Relaxed structures from a DFT study of octafluorocyclobutane adsorbed on bare Rh(111)

They can include metastable forms and reference structures, such as a clean host or a free molecule. Learned potentials proposed many of the starting structures, and made any amorphous part.

A slab (C4F8Rh64), relaxed in r2SCAN+rVV10 with the first 32 atoms held:
76
Lattice="10.7142 0 0 -5.3571 9.2788 0 0 0 27" pbc="T T F"
Rh 0 1.546 5
Rh 2.679 1.546 5
Rh 5.357 1.546 5
Rh 8.036 1.546 5
Rh -1.339 3.866 5
Rh 1.339 3.866 5
Rh 4.018 3.866 5
Rh 6.696 3.866 5
Rh -2.679 6.186 5
Rh 0 6.186 5
Rh 2.679 6.186 5
Rh 5.357 6.186 5
Rh -4.018 8.506 5
Rh -1.339 8.506 5
Rh 1.339 8.506 5
Rh 4.018 8.506 5
Rh 1.339 0.773 7.187
Rh 4.018 0.773 7.187
Rh 6.696 0.773 7.187
Rh 9.375 0.773 7.187
Rh 0 3.093 7.187
Rh 2.679 3.093 7.187
Rh 5.357 3.093 7.187
Rh 8.036 3.093 7.187
Rh -1.339 5.413 7.187
Rh 1.339 5.413 7.187
Rh 4.018 5.413 7.187
Rh 6.696 5.413 7.187
Rh -2.679 7.732 7.187
Rh 0 7.732 7.187
Rh 2.679 7.732 7.187
Rh 5.357 7.732 7.187
Rh 2.674 0.003 9.337
Rh 5.352 0.003 9.337
Rh 8.03 0.002 9.338
Rh 10.709 0.002 9.338
Rh 1.334 2.322 9.338
Rh 4.013 2.322 9.338
Rh 6.692 2.322 9.337
Rh 9.37 2.322 9.337
Rh -0.005 4.642 9.337
Rh 2.674 4.642 9.338
Rh 5.352 4.642 9.338
Rh 8.031 4.641 9.337
Rh -1.345 6.961 9.338
Rh 1.334 6.962 9.338
Rh 4.013 6.962 9.337
Rh 6.691 6.962 9.337
Rh -0.008 1.551 11.493
Rh 2.671 1.551 11.492
Rh 5.349 1.551 11.492
Rh 8.028 1.551 11.493
Rh -1.347 3.868 11.49
Rh 1.332 3.869 11.492
Rh 4.01 3.87 11.493
Rh 6.688 3.869 11.491
Rh -2.687 6.19 11.491
Rh -0.006 6.189 11.491
Rh 2.671 6.19 11.493
Rh 5.348 6.189 11.492
Rh -4.027 8.51 11.491
Rh -1.347 8.511 11.49
Rh 1.333 8.51 11.491
Rh 4.01 8.509 11.493
F -3.036 5.93 14.507
F -0.445 5.32 14.603
F 0.089 7.926 14.597
F -2.498 8.537 14.619
C -2.429 6.312 15.64
C -0.893 5.972 15.682
C -0.554 7.509 15.695
C -2.091 7.848 15.692
F -3.114 5.869 16.695
F -0.519 5.333 16.792
F 0.091 7.915 16.788
F -2.508 8.448 16.808

A slab (C4F8Rh64), relaxed in r2SCAN+rVV10 with the first 32 atoms held:
76
Lattice="10.7142 0 0 -5.3571 9.2788 0 0 0 27" pbc="T T F"
Rh 0 1.546 5
Rh 2.679 1.546 5
Rh 5.357 1.546 5
Rh 8.036 1.546 5
Rh -1.339 3.866 5
Rh 1.339 3.866 5
Rh 4.018 3.866 5
Rh 6.696 3.866 5
Rh -2.679 6.186 5
Rh 0 6.186 5
Rh 2.679 6.186 5
Rh 5.357 6.186 5
Rh -4.018 8.506 5
Rh -1.339 8.506 5
Rh 1.339 8.506 5
Rh 4.018 8.506 5
Rh 1.339 0.773 7.187
Rh 4.018 0.773 7.187
Rh 6.696 0.773 7.187
Rh 9.375 0.773 7.187
Rh 0 3.093 7.187
Rh 2.679 3.093 7.187
Rh 5.357 3.093 7.187
Rh 8.036 3.093 7.187
Rh -1.339 5.413 7.187
Rh 1.339 5.413 7.187
Rh 4.018 5.413 7.187
Rh 6.696 5.413 7.187
Rh -2.679 7.732 7.187
Rh 0 7.732 7.187
Rh 2.679 7.732 7.187
Rh 5.357 7.732 7.187
Rh 2.674 0.003 9.336
Rh 5.353 0.002 9.337
Rh 8.03 0.002 9.338
Rh 10.71 0.003 9.337
Rh 1.335 2.323 9.338
Rh 4.013 2.322 9.337
Rh 6.692 2.322 9.338
Rh 9.37 2.322 9.337
Rh -0.004 4.642 9.338
Rh 2.674 4.642 9.337
Rh 5.352 4.642 9.337
Rh 8.031 4.642 9.337
Rh -1.345 6.963 9.335
Rh 1.335 6.96 9.341
Rh 4.014 6.963 9.336
Rh 6.692 6.963 9.336
Rh -0.008 1.551 11.492
Rh 2.671 1.551 11.492
Rh 5.35 1.551 11.492
Rh 8.028 1.551 11.492
Rh -1.348 3.869 11.491
Rh 1.332 3.868 11.493
Rh 4.012 3.868 11.49
Rh 6.689 3.87 11.492
Rh -2.688 6.19 11.489
Rh -0.011 6.189 11.492
Rh 2.674 6.191 11.491
Rh 5.352 6.19 11.489
Rh -4.025 8.51 11.492
Rh -1.348 8.511 11.489
Rh 1.332 8.512 11.494
Rh 4.011 8.511 11.491
F 3.044 6.02 14.45
F -0.333 6.311 14.46
F 1.56 4.426 14.737
F 1.153 7.903 14.743
C 1.95 5.649 15.122
C 0.765 6.68 15.126
C 2.046 5.776 16.684
C 0.679 6.549 16.689
F -0.338 5.764 17.068
F 3.065 6.56 17.058
F 2.072 4.63 17.36
F 0.658 7.694 17.368

A slab (C4F8Rh64), relaxed in r2SCAN+rVV10 with the first 32 atoms held:
76
Lattice="10.7142 0 0 -5.3571 9.2788 0 0 0 27" pbc="T T F"
Rh 0 1.546 5
Rh 2.679 1.546 5
Rh 5.357 1.546 5
Rh 8.036 1.546 5
Rh -1.339 3.866 5
Rh 1.339 3.866 5
Rh 4.018 3.866 5
Rh 6.696 3.866 5
Rh -2.679 6.186 5
Rh 0 6.186 5
Rh 2.679 6.186 5
Rh 5.357 6.186 5
Rh -4.018 8.506 5
Rh -1.339 8.506 5
Rh 1.339 8.506 5
Rh 4.018 8.506 5
Rh 1.339 0.773 7.187
Rh 4.018 0.773 7.187
Rh 6.696 0.773 7.187
Rh 9.375 0.773 7.187
Rh 0 3.093 7.187
Rh 2.679 3.093 7.187
Rh 5.357 3.093 7.187
Rh 8.036 3.093 7.187
Rh -1.339 5.413 7.187
Rh 1.339 5.413 7.187
Rh 4.018 5.413 7.187
Rh 6.696 5.413 7.187
Rh -2.679 7.732 7.187
Rh 0 7.732 7.187
Rh 2.679 7.732 7.187
Rh 5.357 7.732 7.187
Rh 2.674 0.003 9.337
Rh 5.352 0.003 9.337
Rh 8.031 0.003 9.337
Rh 10.71 0.002 9.336
Rh 1.335 2.321 9.335
Rh 4.013 2.322 9.337
Rh 6.691 2.323 9.338
Rh 9.37 2.322 9.337
Rh -0.005 4.643 9.337
Rh 2.673 4.642 9.339
Rh 5.352 4.642 9.338
Rh 8.031 4.642 9.337
Rh -1.344 6.962 9.338
Rh 1.335 6.962 9.339
Rh 4.014 6.963 9.336
Rh 6.692 6.962 9.337
Rh -0.008 1.55 11.491
Rh 2.671 1.551 11.492
Rh 5.349 1.551 11.492
Rh 8.028 1.551 11.492
Rh -1.349 3.87 11.49
Rh 1.331 3.867 11.488
Rh 4.012 3.869 11.493
Rh 6.689 3.871 11.492
Rh -2.687 6.19 11.492
Rh -0.009 6.192 11.493
Rh 2.673 6.192 11.492
Rh 5.352 6.19 11.49
Rh -4.025 8.51 11.492
Rh -1.347 8.511 11.492
Rh 1.332 8.512 11.491
Rh 4.011 8.512 11.49
F 2.924 6.304 14.448
F 0.478 3.935 14.544
F 0.26 6.119 14.616
F 3.131 4.144 14.786
C 0.908 5.059 15.12
C 2.469 5.252 15.137
C 0.901 5.043 16.692
C 2.417 5.46 16.695
F 2.595 6.739 17.043
F 0.707 3.816 17.186
F 0.07 5.911 17.266
F 3.225 4.671 17.401

A slab (C4F8Rh64), relaxed in rev-vdW-DF2 with the first 32 atoms held:
76
Lattice="10.7806 0 0 -5.3903 9.3363 0 0 0 27.1674" pbc="T T F"
Rh 0 1.556 5.031
Rh 2.696 1.556 5.031
Rh 5.39 1.556 5.031
Rh 8.086 1.556 5.031
Rh -1.347 3.89 5.031
Rh 1.347 3.89 5.031
Rh 4.043 3.89 5.031
Rh 6.737 3.89 5.031
Rh -2.696 6.224 5.031
Rh 0 6.224 5.031
Rh 2.696 6.224 5.031
Rh 5.39 6.224 5.031
Rh -4.043 8.559 5.031
Rh -1.347 8.559 5.031
Rh 1.347 8.559 5.031
Rh 4.043 8.559 5.031
Rh 1.347 0.778 7.232
Rh 4.043 0.778 7.232
Rh 6.737 0.778 7.232
Rh 9.433 0.778 7.232
Rh 0 3.112 7.232
Rh 2.696 3.112 7.232
Rh 5.39 3.112 7.232
Rh 8.086 3.112 7.232
Rh -1.347 5.447 7.232
Rh 1.347 5.447 7.232
Rh 4.043 5.447 7.232
Rh 6.738 5.447 7.232
Rh -2.696 7.78 7.232
Rh 0 7.78 7.232
Rh 2.696 7.78 7.232
Rh 5.39 7.78 7.232
Rh 2.689 0.003 9.397
Rh 5.385 0.004 9.398
Rh 8.08 0.004 9.398
Rh 10.775 0.003 9.398
Rh 1.342 2.337 9.397
Rh 4.037 2.337 9.398
Rh 6.732 2.338 9.398
Rh 9.427 2.337 9.398
Rh -0.006 4.672 9.398
Rh 2.69 4.672 9.397
Rh 5.385 4.672 9.398
Rh 8.08 4.671 9.398
Rh -1.354 7.006 9.397
Rh 1.342 7.006 9.397
Rh 4.037 7.006 9.398
Rh 6.732 7.006 9.398
Rh -0.008 1.56 11.564
Rh 2.688 1.56 11.564
Rh 5.383 1.561 11.565
Rh 8.078 1.561 11.565
Rh -1.356 3.894 11.564
Rh 1.34 3.894 11.561
Rh 4.036 3.894 11.563
Rh 6.73 3.895 11.565
Rh -2.703 6.229 11.564
Rh -0.008 6.229 11.561
Rh 2.688 6.229 11.562
Rh 5.383 6.229 11.565
Rh -4.051 8.563 11.565
Rh -1.356 8.564 11.563
Rh 1.34 8.564 11.563
Rh 4.035 8.563 11.564
F 0.014 6.949 14.746
F 1.935 3.937 14.78
F -0.702 4.378 15.026
F 2.655 6.518 14.951
C 1.587 4.522 15.947
C 0.386 6.407 15.926
C 0.045 4.865 16.033
C 1.929 6.066 15.991
F -0.071 7.158 16.94
F 2.065 3.809 16.978
F -0.501 4.531 17.218
F 2.5 6.444 17.151

A slab (C4F8Rh64), relaxed in vdW-DF2 with the first 32 atoms held:
76
Lattice="11.1738 0 0 -5.5869 9.6768 0 0 0 28.1583" pbc="T T F"
Rh 0 1.612 5.215
Rh 2.794 1.612 5.215
Rh 5.587 1.612 5.215
Rh 8.381 1.612 5.215
Rh -1.396 4.032 5.215
Rh 1.396 4.032 5.215
Rh 4.19 4.032 5.215
Rh 6.983 4.032 5.215
Rh -2.794 6.451 5.215
Rh 0 6.451 5.215
Rh 2.794 6.451 5.215
Rh 5.587 6.451 5.215
Rh -4.19 8.871 5.215
Rh -1.396 8.871 5.215
Rh 1.396 8.871 5.215
Rh 4.19 8.871 5.215
Rh 1.396 0.806 7.495
Rh 4.19 0.806 7.495
Rh 6.983 0.806 7.495
Rh 9.777 0.806 7.495
Rh 0 3.226 7.495
Rh 2.794 3.226 7.495
Rh 5.587 3.226 7.495
Rh 8.381 3.226 7.495
Rh -1.396 5.645 7.495
Rh 1.396 5.645 7.495
Rh 4.19 5.645 7.495
Rh 6.983 5.645 7.495
Rh -2.794 8.064 7.495
Rh 0 8.064 7.495
Rh 2.794 8.064 7.495
Rh 5.587 8.064 7.495
Rh 2.787 0.004 9.737
Rh 5.581 0.004 9.737
Rh 8.375 0.004 9.737
Rh 11.168 0.004 9.737
Rh 1.391 2.422 9.736
Rh 4.184 2.423 9.738
Rh 6.978 2.423 9.738
Rh 9.771 2.423 9.738
Rh -0.005 4.842 9.738
Rh 2.788 4.842 9.737
Rh 5.581 4.842 9.738
Rh 8.375 4.842 9.737
Rh -1.403 7.261 9.736
Rh 1.391 7.261 9.737
Rh 4.184 7.261 9.738
Rh 6.978 7.261 9.737
Rh -0.009 1.617 11.986
Rh 2.785 1.617 11.985
Rh 5.578 1.618 11.986
Rh 8.372 1.618 11.986
Rh -1.406 4.037 11.986
Rh 1.389 4.036 11.982
Rh 4.183 4.037 11.985
Rh 6.975 4.038 11.987
Rh -2.803 6.457 11.985
Rh -0.009 6.458 11.98
Rh 2.786 6.457 11.985
Rh 5.579 6.457 11.987
Rh -4.199 8.876 11.986
Rh -1.406 8.877 11.984
Rh 1.389 8.877 11.985
Rh 4.182 8.876 11.986
F 1.588 3.758 15.204
F -0.198 6.973 15.192
F -1.041 4.403 15.367
F 2.431 6.33 15.355
C 1.242 4.388 16.368
C -0.287 4.825 16.422
C 1.68 5.917 16.414
C 0.151 6.354 16.361
F 1.658 3.647 17.429
F -0.262 7.105 17.416
F -0.901 4.489 17.591
F 2.297 6.264 17.579
